Relaxed crystal structures

SrTa4W3As2 (P4/mmm), relaxed in r2SCAN:
{"group": "P4/mmm", "cell": {"a": 3.335, "c": 16.278}, "sites": [["Sr", "1a", 0, 0, 0], ["As", "2h", 0.5, 0.5, 0.1328], ["Ta", "2g", 0, 0, 0.2143], ["W", "2h", 0.5, 0.5, 0.3067], ["Ta", "2g", 0, 0, 0.4038], ["W", "1d", 0.5, 0.5, 0.5]]}

YZr2Ta3W4 (P4/mmm), relaxed in r2SCAN:
{"group": "P4/mmm", "cell": {"a": 3.196, "c": 19.336}, "sites": [["Y", "1a", 0, 0, 0], ["Zr", "2h", 0.5, 0.5, 0.1488], ["Ta", "2g", 0, 0, 0.2504], ["W", "2h", 0.5, 0.5, 0.3348], ["W", "2g", 0, 0, 0.4149], ["Ta", "1d", 0.5, 0.5, 0.5]]}

LaZrTa5W3 (P4/nmm), relaxed in r2SCAN:
{"group": "P4/nmm", "origin": 2, "cell": {"a": 3.244, "c": 37.064}, "sites": [["La", "2c", 0.25, 0.25, 0.0435], ["Zr", "2c", 0.25, 0.25, 0.8796], ["Ta", "2c", 0.25, 0.25, 0.1724], ["W", "2c", 0.25, 0.25, 0.7861], ["Ta", "2c", 0.25, 0.25, 0.258], ["W", "2c", 0.25, 0.25, 0.6986], ["Ta", "2c", 0.25, 0.25, 0.3445], ["W", "2c", 0.25, 0.25, 0.6116], ["Ta", "2c", 0.25, 0.25, 0.4308], ["Ta", "2c", 0.25, 0.25, 0.5232]]}

LaTa7W2 (P4/nmm), relaxed in r2SCAN:
{"group": "P4/nmm", "origin": 2, "cell": {"a": 3.273, "c": 35.83}, "sites": [["La", "2c", 0.25, 0.25, 0.0468], ["Ta", "2c", 0.25, 0.25, 0.8858], ["W", "2c", 0.25, 0.25, 0.1559], ["Ta", "2c", 0.25, 0.25, 0.8001], ["Ta", "2c", 0.25, 0.25, 0.2486], ["W", "2c", 0.25, 0.25, 0.7079], ["Ta", "2c", 0.25, 0.25, 0.336], ["Ta", "2c", 0.25, 0.25, 0.6161], ["Ta", "2c", 0.25, 0.25, 0.4299], ["Ta", "2c", 0.25, 0.25, 0.5238]]}

LaZrTa5W3 (P4/nmm), no spin, relaxed in r2SCAN:
{"group": "P4/nmm", "origin": 2, "cell": {"a": 3.248, "c": 36.998}, "sites": [["La", "2c", 0.25, 0.25, 0.0438], ["Zr", "2c", 0.25, 0.25, 0.8795], ["Ta", "2c", 0.25, 0.25, 0.173], ["W", "2c", 0.25, 0.25, 0.7852], ["Ta", "2c", 0.25, 0.25, 0.2579], ["Ta", "2c", 0.25, 0.25, 0.6949], ["W", "2c", 0.25, 0.25, 0.3468], ["Ta", "2c", 0.25, 0.25, 0.6092], ["W", "2c", 0.25, 0.25, 0.4345], ["Ta", "2c", 0.25, 0.25, 0.5236]]}

LaHfTa5Mo3 (P4/nmm), relaxed in r2SCAN:
{"group": "P4/nmm", "origin": 2, "cell": {"a": 3.233, "c": 36.903}, "sites": [["La", "2c", 0.25, 0.25, 0.0446], ["Hf", "2c", 0.25, 0.25, 0.88], ["Ta", "2c", 0.25, 0.25, 0.1717], ["Mo", "2c", 0.25, 0.25, 0.7864], ["Ta", "2c", 0.25, 0.25, 0.2565], ["Ta", "2c", 0.25, 0.25, 0.6954], ["Mo", "2c", 0.25, 0.25, 0.3463], ["Ta", "2c", 0.25, 0.25, 0.6097], ["Mo", "2c", 0.25, 0.25, 0.4342], ["Ta", "2c", 0.25, 0.25, 0.524]]}

AcZrTa5W3 (P4/nmm), relaxed in r2SCAN:
{"group": "P4/nmm", "origin": 2, "cell": {"a": 3.273, "c": 37.058}, "sites": [["Ac", "2c", 0.25, 0.25, 0.0461], ["Zr", "2c", 0.25, 0.25, 0.8761], ["Ta", "2c", 0.25, 0.25, 0.1761], ["W", "2c", 0.25, 0.25, 0.7827], ["Ta", "2c", 0.25, 0.25, 0.2601], ["Ta", "2c", 0.25, 0.25, 0.6932], ["W", "2c", 0.25, 0.25, 0.3482], ["Ta", "2c", 0.25, 0.25, 0.6083], ["W", "2c", 0.25, 0.25, 0.4351], ["Ta", "2c", 0.25, 0.25, 0.5233]]}

LaTiTa5Mo3 (P4/nmm), relaxed in r2SCAN:
{"group": "P4/nmm", "origin": 2, "cell": {"a": 3.229, "c": 36.031}, "sites": [["La", "2c", 0.25, 0.25, 0.045], ["Ti", "2c", 0.25, 0.25, 0.8834], ["Ta", "2c", 0.25, 0.25, 0.1635], ["Mo", "2c", 0.25, 0.25, 0.7935], ["Ta", "2c", 0.25, 0.25, 0.2506], ["Ta", "2c", 0.25, 0.25, 0.7003], ["Mo", "2c", 0.25, 0.25, 0.3425], ["Ta", "2c", 0.25, 0.25, 0.6124], ["Mo", "2c", 0.25, 0.25, 0.4324], ["Ta", "2c", 0.25, 0.25, 0.5246]]}

LaHfTa5Mo3 (Cmcm), relaxed in r2SCAN:
{"group": "Cmcm", "cell": {"a": 3.232, "b": 74.033, "c": 3.234}, "sites": [["La", "4c", 0, 0.0232, 0.25], ["Hf", "4c", 0, 0.4392, 0.25], ["Ta", "4c", 0, 0.0864, 0.25], ["Mo", "4c", 0, 0.393, 0.25], ["Ta", "4c", 0, 0.129, 0.25], ["Mo", "4c", 0, 0.3491, 0.25], ["Ta", "4c", 0, 0.1717, 0.25], ["Ta", "4c", 0, 0.3043, 0.25], ["Mo", "4c", 0, 0.2169, 0.25], ["Ta", "4c", 0, 0.262, 0.25]]}
